Relaxed surfaces of Ti4N (Cmmm)

Miller indices refer to the conventional cell with roughly a = 7.0 Å, b = 7.0 Å, c = 3.0 Å. A slab's termination, or an adsorbate's site, needn't be the most stable one. Unless it was free, the lattice is the bulk crystal's, which may come from another functional.

A (010) slab (8 N and 32 Ti atoms), relaxed in r2SCAN:
40
Lattice="3.0178 0 0 0 13.9433 0 0 0 28.5558" pbc="T T F"
N 1.509 3.486 7.443
Ti 0 2.102 7.694
Ti 0 4.87 7.694
Ti 1.509 7.174 8.784
Ti 1.509 13.741 8.784
Ti 1.509 10.457 9.401
Ti 1.509 3.486 9.572
Ti 0 1.364 10.729
Ti 0 5.608 10.729
N 1.509 7.009 10.797
Ti 0 8.469 10.812
Ti 0 12.446 10.812
N 1.509 13.906 10.797
Ti 1.509 3.486 12.243
Ti 1.509 10.457 12.222
Ti 1.509 0 12.853
Ti 1.509 6.972 12.853
Ti 0 2.058 14.306
N 1.509 3.486 14.286
Ti 0 4.913 14.306
Ti 0 9.03 14.25
N 1.509 10.457 14.27
Ti 0 11.885 14.25
Ti 1.509 0 15.703
Ti 1.509 6.971 15.703
Ti 1.509 3.486 16.334
Ti 1.509 10.457 16.313
Ti 0 1.498 17.744
Ti 0 5.474 17.744
N 1.509 0.037 17.759
N 1.509 6.934 17.759
Ti 0 8.335 17.827
Ti 0 12.58 17.827
Ti 1.509 10.457 18.984
Ti 1.509 3.486 19.155
Ti 1.509 0.202 19.772
Ti 1.509 6.77 19.772
Ti 0 9.073 20.862
Ti 0 11.842 20.862
N 1.509 10.457 21.113
